Relaxed structures: P63/mmc BN(0001) on P-3m1 SnS2(0001)

9 cells of BN(0001) on 4 of SnS2(0001), with [1-210] along [11-20]; the film is strained by −2.4% and −2.4% in the plane and −1.5% along its normal. The learned potential PET-MAD placed the film on the substrate, for up to three pairs of terminations. DFT then relaxed up to 6 Å on each side of the interface, with the rest of the substrate held and the rest of the film rigid, and the same atoms of each slab alone.

The strained slab of P63/mmc BN(0001) alone (54 B and 54 N atoms), relaxed in r2SCAN+rVV10:
108
Lattice="7.3279 0 0 -3.6639 6.3461 0 0 0 30.24" pbc="T T F"
N -0.026 0.32 6.963
N 2.417 0.32 6.963
N 4.859 0.32 6.963
B 1.195 1.025 6.966
B 3.638 1.025 6.966
B 6.08 1.025 6.966
N -1.248 2.435 6.963
N 1.195 2.435 6.963
N 3.638 2.435 6.963
B -0.026 3.14 6.966
B 2.417 3.14 6.966
B 4.859 3.14 6.966
N -2.469 4.55 6.963
N -0.026 4.55 6.963
N 2.417 4.551 6.963
B -1.247 5.256 6.966
B 1.195 5.256 6.966
B 3.638 5.256 6.966
B -0.043 0.308 10.252
B 2.399 0.308 10.252
B 4.842 0.308 10.252
N 1.178 1.014 10.252
N 3.621 1.013 10.252
N 6.063 1.014 10.252
B -1.265 2.424 10.252
B 1.178 2.424 10.252
B 3.621 2.424 10.252
N -0.043 3.129 10.252
N 2.399 3.129 10.252
N 4.842 3.129 10.252
B -2.486 4.539 10.252
B -0.043 4.539 10.252
B 2.4 4.539 10.252
N -1.265 5.244 10.252
N 1.178 5.244 10.252
N 3.621 5.244 10.252
N -0.037 0.315 13.527
N 2.406 0.315 13.527
N 4.848 0.315 13.527
B 1.184 1.02 13.527
B 3.627 1.02 13.527
B 6.07 1.02 13.527
N -1.258 2.43 13.527
N 1.184 2.43 13.527
N 3.627 2.43 13.527
B -0.037 3.135 13.527
B 2.406 3.135 13.527
B 4.848 3.135 13.527
N -2.48 4.546 13.527
N -0.037 4.546 13.527
N 2.406 4.546 13.527
B -1.258 5.251 13.527
B 1.184 5.251 13.527
B 3.627 5.251 13.527
B -0.037 0.315 16.715
B 2.406 0.315 16.715
B 4.848 0.315 16.715
N 1.184 1.02 16.715
N 3.627 1.02 16.715
N 6.07 1.02 16.715
B -1.258 2.43 16.715
B 1.184 2.43 16.715
B 3.627 2.43 16.715
N -0.037 3.135 16.715
N 2.406 3.135 16.715
N 4.848 3.135 16.715
B -2.48 4.546 16.715
B -0.037 4.546 16.715
B 2.406 4.546 16.715
N -1.258 5.251 16.715
N 1.184 5.251 16.715
N 3.627 5.251 16.715
N -0.035 0.304 19.994
N 2.407 0.304 19.994
N 4.85 0.304 19.994
B 1.186 1.009 19.994
B 3.628 1.009 19.994
B 6.071 1.009 19.994
N -1.257 2.419 19.994
N 1.186 2.419 19.994
N 3.628 2.419 19.994
B -0.036 3.125 19.994
B 2.407 3.125 19.994
B 4.85 3.125 19.994
N -2.478 4.535 19.994
N -0.036 4.535 19.994
N 2.407 4.535 19.994
B -1.257 5.24 19.994
B 1.186 5.24 19.994
B 3.628 5.24 19.994
B -0.036 0.332 23.274
B 2.406 0.332 23.274
B 4.849 0.332 23.274
N 1.185 1.037 23.271
N 3.628 1.037 23.271
N 6.071 1.037 23.271
B -1.257 2.448 23.274
B 1.185 2.448 23.274
B 3.628 2.448 23.274
N -0.036 3.153 23.271
N 2.407 3.153 23.271
N 4.849 3.153 23.271
B -2.479 4.563 23.274
B -0.036 4.563 23.274
B 2.407 4.563 23.274
N -1.257 5.268 23.271
N 1.185 5.268 23.271
N 3.628 5.268 23.271
